Relaxed surfaces of OBi2Te2 (P4/nmm)

Miller indices refer to the conventional cell with roughly a = 4.2 Å, c = 15.9 Å. A slab's termination, or an adsorbate's site, needn't be the most stable one. Unless it was free, the lattice is the bulk crystal's, which may come from another functional.

A (001) slab (4 Bi, 2 O and 4 Te atoms), relaxed in r2SCAN+rVV10 with the first 4 atoms held:
10
Lattice="4.1954 0 0 0 4.1954 0 0 0 27.4384" pbc="T T F"
Bi 1.049 1.049 12.555
O 3.147 1.049 13.719
O 1.049 3.147 13.719
Bi 3.147 3.147 14.883
Te 1.049 1.049 7.183
Bi 3.147 3.147 8.044
Te 3.147 3.147 10.898
Te 1.049 1.049 16.541
Bi 1.049 1.049 19.394
Te 3.147 3.147 20.256

A (001) slab (8 Bi, 4 O and 8 Te atoms), relaxed in r2SCAN+rVV10 with the first 12 atoms held:
20
Lattice="4.1954 0 0 0 4.1954 0 0 0 43.3827" pbc="T T F"
O 3.147 1.049 13.719
O 1.049 3.147 13.719
Bi 3.147 3.147 14.883
Te 1.049 1.049 16.541
Bi 1.049 1.049 19.396
Te 3.147 3.147 20.208
Te 1.049 1.049 23.174
Bi 3.147 3.147 23.986
Te 3.147 3.147 26.842
Bi 1.049 1.049 28.5
O 3.147 1.049 29.663
O 1.049 3.147 29.663
Te 1.049 1.049 7.183
Bi 3.147 3.147 8.044
Te 3.147 3.147 10.898
Bi 1.049 1.049 12.555
Bi 3.147 3.147 30.827
Te 1.049 1.049 32.485
Bi 1.049 1.049 35.338
Te 3.147 3.147 36.2
